Relaxed structures from a DFT study of N2 on Se's site in free-standing monolayer 2H-WSe2

They can include metastable forms and reference structures, such as a clean host or a free molecule. Learned potentials proposed many of the starting structures, and made any amorphous part.

A slab (N2Se71W36, charge +1, net moment 1 μB), relaxed in HSE06:
109
Lattice="19.7233 0 0 -9.8616 17.0809 0 0 0 19" pbc="T T F"
Se -0.002 1.899 7.592
Se 3.302 1.902 7.672
Se 6.583 1.9 7.713
Se 9.866 1.898 7.727
Se 13.15 1.894 7.732
Se 1.647 4.748 7.695
Se 4.937 4.748 7.717
Se 8.224 4.746 7.728
Se 11.512 4.744 7.735
Se 14.802 4.739 7.736
Se -3.283 7.593 7.732
Se 0.006 7.595 7.722
Se 3.294 7.586 7.728
Se 6.58 7.591 7.73
Se 9.866 7.589 7.733
Se 13.152 7.586 7.735
Se -4.929 10.434 7.727
Se -1.638 10.436 7.727
Se 1.652 10.436 7.727
Se 4.938 10.434 7.732
Se 8.222 10.434 7.73
Se 11.507 10.432 7.728
Se -6.572 13.277 7.713
Se -3.281 13.279 7.719
Se 0.007 13.281 7.725
Se 3.294 13.279 7.727
Se 6.582 13.282 7.728
Se 9.862 13.278 7.717
Se -8.215 16.116 7.672
Se -4.919 16.125 7.698
Se -1.635 16.129 7.719
Se 1.648 16.128 7.727
Se 4.93 16.125 7.722
Se 8.217 16.127 7.695
Se 16.455 1.908 7.755
Se -1.643 4.724 7.755
W 0.017 0.035 9.306
W 3.28 0.004 9.338
W 1.622 2.815 9.306
W 6.573 0 9.371
W 9.864 -0.002 9.386
W -1.561 2.799 9.41
W 4.925 2.843 9.366
W 8.217 2.845 9.386
W 11.508 2.845 9.394
W 14.79 2.841 9.398
W -3.283 5.698 9.398
W 0.014 5.69 9.38
W 3.282 5.674 9.38
W 6.576 5.69 9.388
W 9.865 5.691 9.395
W 13.158 5.688 9.399
W -4.928 8.539 9.394
W -1.636 8.538 9.39
W 1.65 8.535 9.388
W 4.935 8.533 9.393
W 8.222 8.538 9.395
W 11.509 8.538 9.395
W -6.573 11.388 9.386
W -3.285 11.386 9.387
W 0.006 11.384 9.388
W 3.294 11.383 9.391
W 6.583 11.387 9.393
W 9.866 11.388 9.388
W -8.218 14.241 9.367
W -4.931 14.235 9.372
W -1.641 14.233 9.382
W 1.649 14.23 9.388
W 4.939 14.232 9.388
W 8.232 14.249 9.38
W 3.293 17.075 9.39
W 6.585 17.07 9.38
N 0.109 1.835 10.431
Se 3.249 1.891 11.003
Se 6.562 1.893 11.037
Se 16.428 1.872 11.034
Se 1.631 4.684 11.025
Se 4.927 4.73 11.041
Se -1.625 4.765 11.034
Se 3.288 7.572 11.048
Se -6.577 13.298 11.037
Se -3.29 13.29 11.042
Se 0.001 13.284 11.048
Se 6.591 13.294 11.048
Se 9.872 13.296 11.041
Se -4.947 16.141 11.022
Se -1.65 16.132 11.042
Se -8.232 16.169 11.003
Se 8.264 16.173 11.025
Se 9.858 1.894 11.051
Se 13.144 1.888 11.057
Se 8.217 4.739 11.052
Se 11.508 4.741 11.058
Se 14.802 4.739 11.066
Se -3.281 7.601 11.057
Se 0.012 7.587 11.05
Se 6.577 7.585 11.055
Se 9.865 7.589 11.058
Se 13.153 7.591 11.058
Se -4.93 10.443 11.051
Se -1.639 10.44 11.05
Se 1.649 10.434 11.051
Se 4.937 10.434 11.054
Se 8.225 10.439 11.055
Se 11.509 10.442 11.052
Se 3.294 13.282 11.051
Se 1.645 16.128 11.05
Se 4.941 16.124 11.05
N -0.538 2.21 11.408

A slab (N2Se71W36, net moment 2 μB), relaxed in HSE06:
109
Lattice="19.7233 0 0 -9.8616 17.0809 0 0 0 19" pbc="T T F"
Se 0 1.9 7.427
Se 3.291 1.905 7.545
Se 16.433 1.905 7.545
Se -1.649 4.747 7.546
Se 1.65 4.747 7.546
Se -8.221 16.129 7.545
Se 8.221 16.129 7.545
Se 6.574 1.902 7.589
Se 9.862 1.902 7.599
Se 13.149 1.902 7.589
Se 4.933 4.748 7.584
Se 8.219 4.748 7.6
Se 11.505 4.748 7.6
Se 14.79 4.748 7.583
Se -3.289 7.592 7.589
Se 0 7.599 7.575
Se 3.29 7.592 7.589
Se 6.576 7.594 7.6
Se 9.862 7.593 7.605
Se 13.148 7.594 7.6
Se -4.933 10.439 7.599
Se -1.645 10.441 7.594
Se 1.645 10.441 7.594
Se 4.933 10.439 7.599
Se 8.219 10.439 7.6
Se 11.505 10.439 7.6
Se -6.577 13.286 7.588
Se -3.287 13.286 7.594
Se 0 13.287 7.596
Se 3.287 13.286 7.593
Se 6.577 13.286 7.588
Se 9.862 13.284 7.583
Se -4.926 16.131 7.575
Se -1.642 16.135 7.593
Se 1.643 16.135 7.593
Se 4.926 16.131 7.574
W 3.272 0.011 9.213
W 6.567 0.004 9.247
W 13.157 0.004 9.247
W 16.451 0.01 9.213
W 0 0.068 9.161
W -1.586 2.816 9.162
W 1.586 2.816 9.162
W 4.911 2.847 9.236
W 14.813 2.847 9.236
W -3.275 5.679 9.236
W 0 5.678 9.213
W 3.276 5.679 9.236
W -1.641 8.535 9.247
W 1.642 8.535 9.247
W -4.936 14.242 9.247
W 4.937 14.242 9.247
W -8.226 14.254 9.236
W 8.227 14.254 9.236
W 9.862 0.003 9.257
W 8.213 2.848 9.258
W 11.511 2.848 9.258
W 6.569 5.692 9.257
W 9.862 5.694 9.264
W 13.154 5.693 9.257
W -4.927 8.538 9.258
W 4.928 8.538 9.258
W 8.217 8.543 9.264
W 11.507 8.543 9.264
W -6.577 11.394 9.258
W -3.288 11.389 9.257
W 0 11.387 9.255
W 3.288 11.389 9.257
W 6.577 11.394 9.258
W 9.862 11.395 9.257
W -1.645 14.237 9.255
W 1.646 14.237 9.255
N 0 1.899 10.31
Se 3.217 1.903 10.868
Se 6.551 1.901 10.908
Se 9.862 1.9 10.918
Se 13.173 1.9 10.908
Se 16.506 1.903 10.868
Se -1.611 4.684 10.868
Se 1.612 4.684 10.868
Se 4.911 4.735 10.906
Se 8.212 4.744 10.922
Se 11.512 4.744 10.922
Se 14.812 4.735 10.906
Se -3.276 7.572 10.908
Se 0 7.564 10.896
Se 3.276 7.572 10.908
Se 6.569 7.589 10.922
Se 9.862 7.593 10.926
Se 13.155 7.589 10.922
Se -4.931 10.44 10.918
Se -1.643 10.431 10.914
Se 1.643 10.431 10.914
Se 4.931 10.44 10.918
Se 8.219 10.447 10.922
Se 11.505 10.447 10.921
Se -6.587 13.308 10.908
Se -3.294 13.292 10.914
Se 0 13.287 10.916
Se 3.295 13.292 10.914
Se 6.587 13.308 10.908
Se 9.862 13.31 10.906
Se -4.956 16.149 10.896
Se -1.651 16.138 10.914
Se 1.652 16.138 10.914
Se 4.957 16.149 10.896
Se -8.256 16.193 10.868
Se 8.256 16.193 10.868
N 0 1.899 11.573

A slab (N2Se71W36, net moment 2 μB), relaxed in HSE06:
109
Lattice="19.7233 0 0 -9.8616 17.0809 0 0 0 19" pbc="T T F"
Se 0.022 1.885 7.578
Se 3.32 1.897 7.67
Se 6.587 1.898 7.717
Se 9.863 1.899 7.737
Se 13.141 1.896 7.736
Se 8.212 4.75 7.737
Se 11.493 4.749 7.745
Se 1.633 4.752 7.706
Se 4.927 4.75 7.728
Se 14.77 4.757 7.746
Se -3.289 7.599 7.736
Se -0.008 7.574 7.749
Se 3.281 7.585 7.749
Se 6.567 7.596 7.745
Se 9.852 7.597 7.744
Se 13.139 7.6 7.745
Se -4.931 10.436 7.737
Se -1.638 10.43 7.746
Se 1.646 10.431 7.749
Se 8.21 10.442 7.745
Se 11.498 10.441 7.737
Se -6.569 13.274 7.717
Se -3.275 13.275 7.727
Se 0.01 13.279 7.741
Se 3.295 13.287 7.749
Se 6.577 13.294 7.749
Se 9.855 13.285 7.728
Se -8.201 16.104 7.67
Se -4.907 16.118 7.699
Se -1.629 16.127 7.727
Se 1.654 16.132 7.746
Se 4.942 16.148 7.749
Se 8.207 16.137 7.706
Se 16.478 1.954 7.818
Se -1.671 4.681 7.818
Se 4.93 10.439 7.752
W 0.038 0.024 9.3
W 1.642 2.802 9.3
W -6.568 17.077 9.336
W 9.863 0 9.398
W 13.155 0.008 9.41
W 16.454 0.008 9.41
W 4.93 2.838 9.37
W 8.212 2.846 9.393
W 11.5 2.846 9.404
W 14.736 2.875 9.416
W 0.002 5.674 9.41
W 3.271 5.668 9.393
W 6.565 5.692 9.399
W 9.849 5.698 9.404
W 13.132 5.703 9.408
W 16.384 5.729 9.416
W -4.933 8.545 9.404
W -1.648 8.531 9.41
W 1.636 8.53 9.409
W 4.924 8.536 9.41
W 8.211 8.545 9.408
W 11.496 8.549 9.404
W -6.577 11.392 9.393
W -3.287 11.386 9.398
W 0.003 11.384 9.406
W 3.288 11.387 9.411
W 6.575 11.395 9.41
W 9.858 11.396 9.399
W -8.211 14.239 9.37
W -4.927 14.232 9.376
W -1.639 14.232 9.393
W 1.648 14.233 9.406
W 4.937 14.246 9.409
W 8.232 14.261 9.393
W -3.283 17.079 9.376
W -1.461 2.741 9.485
N 0.159 1.806 10.387
Se 3.257 1.881 11.003
Se 6.562 1.891 11.043
Se 1.624 4.66 11.038
Se 4.919 4.724 11.049
Se -6.574 13.3 11.043
Se 9.874 13.306 11.049
Se -4.941 16.138 11.024
Se -8.219 16.167 11.003
Se 8.282 16.191 11.038
Se 9.851 1.898 11.06
Se 13.128 1.896 11.083
Se 16.415 1.921 11.054
Se 8.205 4.741 11.061
Se 11.488 4.748 11.066
Se -1.674 4.752 11.054
Se 14.764 4.761 11.082
Se -3.296 7.611 11.083
Se -0.003 7.572 11.071
Se 3.277 7.565 11.063
Se 6.567 7.586 11.067
Se 9.854 7.596 11.067
Se 13.138 7.605 11.066
Se -4.936 10.448 11.06
Se -1.645 10.438 11.064
Se 1.642 10.431 11.069
Se 4.931 10.438 11.071
Se 8.219 10.447 11.067
Se 11.502 10.451 11.061
Se -3.291 13.29 11.05
Se -0.001 13.286 11.063
Se 3.293 13.29 11.069
Se 6.592 13.307 11.063
Se -1.65 16.132 11.05
Se 1.643 16.133 11.064
Se 4.946 16.144 11.071
N -0.484 2.177 11.422

A slab (N2Se71W36, charge +1, net moment 1 μB), relaxed in HSE06:
109
Lattice="19.7233 0 0 -9.8616 17.0809 0 0 0 19" pbc="T T F"
Se 3.336 1.88 7.816
Se 6.599 1.891 7.808
Se 9.864 1.891 7.806
Se 13.13 1.891 7.807
Se 16.394 1.881 7.815
Se -1.658 4.742 7.825
Se 1.664 4.744 7.824
Se 4.941 4.756 7.822
Se 8.225 4.753 7.809
Se 11.504 4.753 7.808
Se 14.789 4.756 7.82
Se -3.288 7.596 7.832
Se 3.294 7.596 7.833
Se 6.581 7.604 7.823
Se 9.864 7.606 7.82
Se 13.148 7.604 7.822
Se -4.932 10.444 7.835
Se -1.64 10.426 7.837
Se 1.645 10.426 7.837
Se 4.938 10.443 7.835
Se 8.224 10.452 7.833
Se 11.505 10.453 7.833
Se -6.583 13.297 7.845
Se -3.286 13.276 7.834
Se 0.002 13.272 7.831
Se 3.291 13.275 7.833
Se 6.588 13.296 7.844
Se -4.92 16.118 7.832
Se -1.639 16.119 7.821
Se 1.644 16.119 7.82
Se 4.925 16.117 7.831
Se 0.003 1.945 7.893
Se 0.003 7.563 7.855
Se 9.865 13.303 7.851
Se -8.234 16.16 7.87
Se 8.24 16.159 7.868
W 6.588 -0.001 9.484
W 13.141 -0.002 9.483
W 4.972 2.846 9.478
W 8.232 2.85 9.47
W 11.497 2.85 9.469
W 14.757 2.845 9.476
W 1.752 2.866 9.495
W 17.978 2.862 9.495
W 0.003 5.647 9.51
W 3.298 5.699 9.495
W 6.588 5.701 9.479
W 9.865 5.7 9.474
W 13.141 5.7 9.478
W 16.431 5.698 9.494
W -1.646 8.53 9.502
W 1.652 8.53 9.502
W 4.94 8.542 9.494
W 8.223 8.548 9.488
W 11.506 8.548 9.487
W 14.79 8.542 9.493
W -6.575 11.393 9.499
W -3.284 11.381 9.498
W 0.003 11.377 9.498
W 3.289 11.381 9.498
W 6.581 11.393 9.499
W 9.864 11.396 9.502
W -8.219 14.247 9.521
W -4.925 14.23 9.501
W -1.64 14.227 9.491
W 1.645 14.227 9.49
W 4.93 14.23 9.5
W 8.224 14.246 9.52
W -6.551 17.077 9.503
W 0.003 17.078 9.478
W 6.556 17.076 9.501
W 0 0.021 9.56
N -0.601 1.799 10.83
N 0.606 1.809 10.824
Se 6.611 1.901 11.142
Se 9.865 1.899 11.136
Se 13.119 1.9 11.14
Se 4.957 4.749 11.144
Se 8.23 4.747 11.137
Se 11.5 4.746 11.136
Se 14.772 4.748 11.142
Se 9.865 7.592 11.146
Se 13.143 7.591 11.149
Se -1.633 16.13 11.147
Se 1.639 16.13 11.146
Se 3.39 1.893 11.162
Se 16.339 1.892 11.161
Se -1.663 4.731 11.168
Se 1.669 4.734 11.168
Se -3.296 7.591 11.161
Se 0.003 7.569 11.157
Se 3.301 7.592 11.162
Se 6.587 7.592 11.15
Se -4.931 10.437 11.158
Se -1.64 10.429 11.162
Se 1.646 10.43 11.162
Se 4.937 10.438 11.159
Se 8.222 10.439 11.16
Se 11.507 10.438 11.159
Se -6.567 13.285 11.169
Se -3.278 13.279 11.159
Se 0.003 13.28 11.155
Se 3.283 13.279 11.159
Se 6.572 13.285 11.168
Se 9.864 13.284 11.178
Se -8.2 16.139 11.194
Se -4.906 16.127 11.16
Se 4.911 16.127 11.158
Se 8.202 16.136 11.193

A slab (N2Se71W36, charge -1, net moment 1 μB), relaxed in HSE06:
109
Lattice="19.7233 0 0 -9.8616 17.0809 0 0 0 19" pbc="T T F"
Se 0 1.898 7.092
Se 3.308 1.906 7.12
Se -8.214 16.11 7.12
Se 6.584 1.9 7.193
Se 9.874 1.899 7.219
Se 13.175 1.901 7.232
Se 4.939 4.748 7.191
Se 8.227 4.743 7.213
Se 11.514 4.741 7.235
Se 14.793 4.744 7.24
Se 1.645 4.775 7.151
Se -3.277 7.567 7.232
Se -0.009 7.576 7.215
Se 3.289 7.597 7.202
Se 6.579 7.592 7.21
Se 9.868 7.588 7.221
Se 13.156 7.585 7.235
Se -4.925 10.427 7.219
Se -1.641 10.427 7.222
Se 1.644 10.435 7.212
Se 4.933 10.437 7.21
Se 8.22 10.434 7.21
Se 11.511 10.431 7.213
Se -6.571 13.276 7.193
Se -3.28 13.277 7.204
Se 0.005 13.282 7.211
Se 3.29 13.287 7.212
Se 6.571 13.281 7.202
Se 9.863 13.276 7.19
Se -4.922 16.127 7.175
Se -1.633 16.13 7.204
Se 1.655 16.136 7.222
Se 4.94 16.147 7.215
Se 8.192 16.116 7.151
Se 16.531 1.954 7.323
Se -1.644 4.635 7.323
W -0.003 0.021 8.726
W 1.624 2.839 8.726
W 3.266 0.012 8.797
W 6.571 0 8.849
W 4.918 2.841 8.835
W 3.288 5.685 8.845
W -8.219 14.248 8.835
W -4.933 14.237 8.849
W 8.226 14.238 8.845
W 9.863 -0.001 8.875
W 13.162 0 8.887
W 8.215 2.843 8.87
W 11.513 2.838 8.89
W 14.774 2.878 8.917
W 0.027 5.682 8.872
W 6.575 5.69 8.865
W 9.861 5.692 8.884
W 13.153 5.691 8.901
W 16.4 5.694 8.917
W -4.919 8.539 8.89
W -1.636 8.529 8.887
W 1.643 8.534 8.869
W 4.931 8.538 8.869
W 8.22 8.539 8.875
W 11.507 8.542 8.884
W -6.572 11.392 8.87
W -3.286 11.387 8.875
W 0.004 11.386 8.874
W 3.29 11.386 8.871
W 6.577 11.388 8.869
W 9.865 11.389 8.865
W -1.642 14.233 8.867
W 1.647 14.232 8.874
W 4.936 14.238 8.869
W 6.598 17.063 8.872
W -1.393 2.702 9.041
Se 3.196 1.898 10.455
Se 6.545 1.894 10.512
Se 9.853 1.893 10.538
Se 1.648 4.669 10.488
Se 4.92 4.727 10.508
Se 8.208 4.738 10.534
Se 0.015 7.574 10.538
Se 3.286 7.571 10.522
Se 6.571 7.585 10.53
Se 9.859 7.593 10.542
Se -4.931 10.449 10.538
Se -1.639 10.439 10.537
Se 1.648 10.432 10.531
Se 4.934 10.436 10.53
Se 8.222 10.444 10.53
Se 11.506 10.45 10.534
Se -6.585 13.312 10.512
Se -3.296 13.296 10.524
Se -0.001 13.286 10.532
Se 3.295 13.284 10.531
Se 6.591 13.297 10.522
Se 9.872 13.303 10.508
Se -1.657 16.134 10.524
Se 1.645 16.128 10.537
Se 4.954 16.128 10.538
Se -8.264 16.21 10.455
Se -4.966 16.153 10.486
Se 8.286 16.167 10.488
Se 13.146 1.886 10.564
Se 16.439 1.882 10.556
Se -1.628 4.75 10.556
Se 11.497 4.74 10.55
Se 14.781 4.751 10.586
Se -3.279 7.6 10.564
Se 13.149 7.601 10.55
N -0.468 2.169 10.87
N -0.133 1.976 11.908

A slab (N2Se71W36, charge -1, net moment 1 μB), relaxed in HSE06:
109
Lattice="19.7233 0 0 -9.8616 17.0809 0 0 0 19" pbc="T T F"
Se -0.008 1.893 7.397
Se 3.313 1.899 7.475
Se 6.582 1.899 7.545
Se 16.427 1.894 7.503
Se -1.645 4.736 7.516
Se 1.658 4.766 7.475
Se 4.941 4.75 7.536
Se 0 7.595 7.539
Se 3.293 7.597 7.545
Se -8.226 16.135 7.515
Se -4.928 16.13 7.539
Se 4.924 16.128 7.543
Se 8.21 16.125 7.502
Se 9.866 1.899 7.564
Se 13.151 1.898 7.555
Se 8.226 4.747 7.561
Se 11.51 4.745 7.566
Se 14.799 4.741 7.553
Se -3.283 7.589 7.554
Se 6.58 7.597 7.561
Se 9.867 7.594 7.57
Se 13.154 7.592 7.568
Se -4.929 10.439 7.569
Se -1.643 10.44 7.561
Se 1.645 10.441 7.558
Se 4.934 10.441 7.565
Se 8.221 10.442 7.566
Se 11.508 10.442 7.568
Se -6.574 13.29 7.554
Se -3.285 13.284 7.561
Se 0 13.285 7.564
Se 3.286 13.284 7.561
Se 6.576 13.286 7.555
Se 9.862 13.293 7.553
Se -1.641 16.131 7.558
Se 1.642 16.131 7.561
W -0.039 0.068 9.138
W -1.604 2.779 9.139
W 1.617 2.831 9.061
W 3.275 0.029 9.166
W 6.569 0.003 9.208
W 9.862 0 9.222
W 13.153 0.001 9.214
W 16.449 0.007 9.18
W 4.915 2.845 9.184
W 8.214 2.847 9.219
W 11.513 2.846 9.224
W 14.816 2.834 9.203
W -3.267 5.68 9.2
W 0.02 5.668 9.167
W 3.278 5.68 9.184
W 6.575 5.694 9.214
W 9.866 5.693 9.227
W 13.159 5.689 9.223
W -4.921 8.536 9.225
W -1.639 8.534 9.213
W 1.644 8.534 9.208
W 4.929 8.537 9.219
W 8.22 8.544 9.227
W 11.511 8.543 9.23
W -6.574 11.398 9.225
W -3.284 11.389 9.225
W 0.002 11.385 9.223
W 3.287 11.387 9.222
W 6.578 11.394 9.224
W 9.863 11.398 9.223
W -4.934 14.241 9.213
W -1.645 14.236 9.223
W 1.645 14.235 9.223
W 4.934 14.237 9.214
W -8.22 14.258 9.2
W 8.219 14.26 9.203
N -0.08 1.852 10.388
Se 3.2 1.923 10.813
Se 16.5 1.891 10.849
Se -1.603 4.671 10.824
Se 1.621 4.656 10.813
Se -8.262 16.204 10.824
Se 8.245 16.191 10.849
Se 6.546 1.902 10.865
Se 9.861 1.899 10.881
Se 13.173 1.897 10.875
Se 4.912 4.733 10.854
Se 8.212 4.743 10.881
Se 11.515 4.742 10.885
Se 14.821 4.73 10.868
Se -3.269 7.569 10.876
Se 0.007 7.55 10.853
Se 3.277 7.564 10.865
Se 6.57 7.587 10.881
Se 9.864 7.593 10.888
Se 13.159 7.587 10.886
Se -4.928 10.44 10.884
Se -1.639 10.429 10.882
Se 1.644 10.426 10.879
Se 4.932 10.436 10.881
Se 8.221 10.448 10.885
Se 11.507 10.45 10.886
Se -6.585 13.312 10.876
Se -3.294 13.293 10.882
Se 0 13.285 10.883
Se 3.293 13.288 10.881
Se 6.586 13.306 10.875
Se 9.864 13.317 10.868
Se -1.654 16.139 10.879
Se 1.65 16.135 10.881
Se 4.955 16.145 10.862
Se -4.963 16.159 10.853
N -0.074 1.856 11.603

A slab (N2Se71W36, charge -1, net moment 1 μB), relaxed in HSE06:
109
Lattice="19.7233 0 0 -9.8616 17.0809 0 0 0 19" pbc="T T F"
Se 0 1.966 7.587
Se 3.279 1.885 7.729
Se 16.445 1.885 7.729
Se 4.93 4.742 7.747
Se 14.794 4.742 7.747
Se -1.662 4.807 7.677
Se 1.662 4.806 7.678
Se -3.294 7.621 7.73
Se 0 7.646 7.711
Se 3.294 7.621 7.731
Se -1.647 10.473 7.745
Se 1.647 10.474 7.745
Se -6.572 13.284 7.747
Se 6.573 13.285 7.748
Se 6.557 1.897 7.777
Se 9.862 1.899 7.777
Se 13.166 1.897 7.776
Se 8.216 4.734 7.767
Se 11.507 4.734 7.767
Se 6.572 7.583 7.755
Se 9.862 7.576 7.762
Se 13.152 7.583 7.754
Se -4.932 10.449 7.754
Se 4.933 10.449 7.755
Se 8.208 10.416 7.764
Se 11.515 10.416 7.764
Se 9.862 13.22 7.755
Se -3.299 13.309 7.773
Se 0 13.313 7.763
Se 3.3 13.309 7.773
Se -4.975 16.143 7.779
Se -1.656 16.147 7.776
Se 1.656 16.147 7.776
Se 4.975 16.143 7.779
Se -8.336 16.14 7.881
Se 8.337 16.14 7.881
W -1.606 2.911 9.311
W 1.606 2.911 9.312
W 0 5.73 9.346
W 3.254 0.017 9.443
W 6.55 0.002 9.436
W 9.862 0.006 9.436
W 13.174 0.002 9.436
W 16.47 0.018 9.443
W 8.209 2.845 9.434
W 11.515 2.845 9.433
W 4.889 2.852 9.415
W 14.834 2.852 9.415
W -3.278 5.719 9.384
W 3.279 5.719 9.384
W 6.565 5.688 9.417
W 9.862 5.684 9.427
W 13.159 5.688 9.416
W -4.926 8.545 9.408
W 4.926 8.545 9.409
W 8.212 8.519 9.421
W 11.511 8.519 9.421
W -1.644 8.564 9.39
W 1.644 8.564 9.39
W 9.862 11.347 9.424
W -6.564 11.391 9.422
W -3.29 11.397 9.417
W 0 11.408 9.412
W 3.29 11.397 9.417
W 6.565 11.391 9.422
W 8.233 14.108 9.44
W 11.491 14.107 9.44
W -4.955 14.243 9.435
W -1.646 14.248 9.43
W 1.647 14.248 9.43
W 4.956 14.243 9.435
W 0 0.331 9.554
N 0 2.172 10.391
Se -1.613 4.76 11.018
Se 1.613 4.76 11.018
Se 0 7.602 11.036
Se 3.185 1.938 11.06
Se 6.536 1.908 11.084
Se 9.862 1.902 11.094
Se 13.187 1.908 11.084
Se 16.538 1.938 11.059
Se 8.207 4.744 11.086
Se 11.517 4.744 11.086
Se 4.899 4.754 11.065
Se 14.824 4.754 11.065
Se -3.273 7.601 11.058
Se 3.273 7.601 11.059
Se 6.56 7.584 11.077
Se 9.862 7.581 11.083
Se 13.164 7.584 11.076
Se -4.925 10.435 11.077
Se -1.641 10.447 11.068
Se 1.641 10.447 11.068
Se 4.926 10.435 11.077
Se 8.206 10.411 11.081
Se 11.518 10.411 11.081
Se 9.862 13.205 11.111
Se -6.567 13.264 11.116
Se -3.295 13.293 11.083
Se 0 13.295 11.086
Se 3.296 13.294 11.083
Se 6.568 13.265 11.116
Se -8.273 16.078 11.059
Se -4.969 16.146 11.099
Se -1.656 16.142 11.093
Se 1.656 16.142 11.093
Se 4.969 16.146 11.099
Se 8.274 16.078 11.059
N 0.001 1.374 11.413

A slab (N2Se71W36), relaxed in HSE06:
109
Lattice="19.7233 0 0 -9.8616 17.0809 0 0 0 19" pbc="T T F"
Se -0.042 1.922 7.148
Se 3.304 1.909 7.129
Se -8.219 16.112 7.129
Se 6.58 1.904 7.201
Se 9.869 1.899 7.221
Se 13.165 1.9 7.243
Se 1.634 4.722 7.218
Se 4.93 4.748 7.214
Se 8.22 4.747 7.221
Se 11.507 4.746 7.234
Se 14.792 4.745 7.243
Se -3.281 7.577 7.243
Se 0.001 7.567 7.24
Se 3.287 7.584 7.225
Se 6.573 7.592 7.23
Se 9.86 7.593 7.229
Se 13.149 7.589 7.234
Se -4.927 10.431 7.221
Se -1.634 10.422 7.229
Se 1.652 10.427 7.232
Se 4.937 10.435 7.234
Se 8.217 10.44 7.23
Se 11.504 10.436 7.221
Se -6.577 13.277 7.201
Se -3.273 13.271 7.204
Se 0.016 13.276 7.22
Se 3.301 13.284 7.232
Se 6.58 13.29 7.225
Se 9.859 13.285 7.214
Se -4.906 16.118 7.172
Se -1.624 16.127 7.204
Se 1.663 16.131 7.229
Se 4.953 16.143 7.24
Se 8.233 16.152 7.218
Se 16.488 1.933 7.307
Se -1.648 4.683 7.307
W 3.282 0.003 8.8
W 0.112 0.067 8.774
W 1.641 2.716 8.774
W 16.453 0.012 8.905
W 4.911 2.833 8.856
W 8.215 2.844 8.876
W 11.503 2.845 8.892
W 14.777 2.87 8.922
W -0.002 5.673 8.905
W 3.289 5.678 8.875
W 6.573 5.685 8.883
W 9.858 5.694 8.89
W 13.147 5.695 8.901
W 16.408 5.695 8.922
W -4.93 8.543 8.892
W -1.635 8.53 8.899
W 1.647 8.526 8.894
W 4.927 8.532 8.893
W 8.218 8.541 8.891
W 11.503 8.544 8.89
W -6.574 11.392 8.876
W -3.282 11.383 8.879
W 0.007 11.381 8.887
W 3.294 11.383 8.893
W 6.58 11.395 8.893
W 9.868 11.393 8.883
W -4.926 14.231 8.85
W -1.637 14.23 8.869
W 1.652 14.231 8.887
W 4.945 14.238 8.894
W 8.233 14.241 8.875
W -8.216 14.258 8.856
W -3.282 17.078 8.85
W 0.006 17.078 8.879
W 3.301 17.078 8.899
W -1.544 2.79 9.027
Se 3.227 1.849 10.502
Se 6.553 1.887 10.52
Se 9.851 1.893 10.543
Se 1.646 4.624 10.491
Se 4.923 4.721 10.533
Se 8.211 4.735 10.545
Se 6.573 7.582 10.549
Se -1.64 10.44 10.549
Se 8.226 10.444 10.549
Se 11.51 10.449 10.545
Se -4.932 10.451 10.543
Se -6.575 13.309 10.52
Se -3.29 13.292 10.526
Se 0 13.285 10.542
Se 9.878 13.304 10.533
Se -4.946 16.141 10.488
Se -1.651 16.131 10.526
Se 1.644 16.128 10.549
Se -8.205 16.209 10.502
Se 8.324 16.191 10.491
Se 13.131 1.893 10.565
Se 16.381 1.887 10.587
Se 11.494 4.744 10.555
Se -1.662 4.798 10.587
Se 14.771 4.757 10.587
Se -3.292 7.61 10.565
Se 0.013 7.577 10.562
Se 3.285 7.564 10.553
Se 9.859 7.593 10.552
Se 13.144 7.601 10.555
Se 1.649 10.431 10.551
Se 4.937 10.435 10.554
Se 3.296 13.284 10.551
Se 6.597 13.301 10.553
Se 4.95 16.128 10.562
N -0.577 2.231 10.836
N -0.244 2.039 11.871
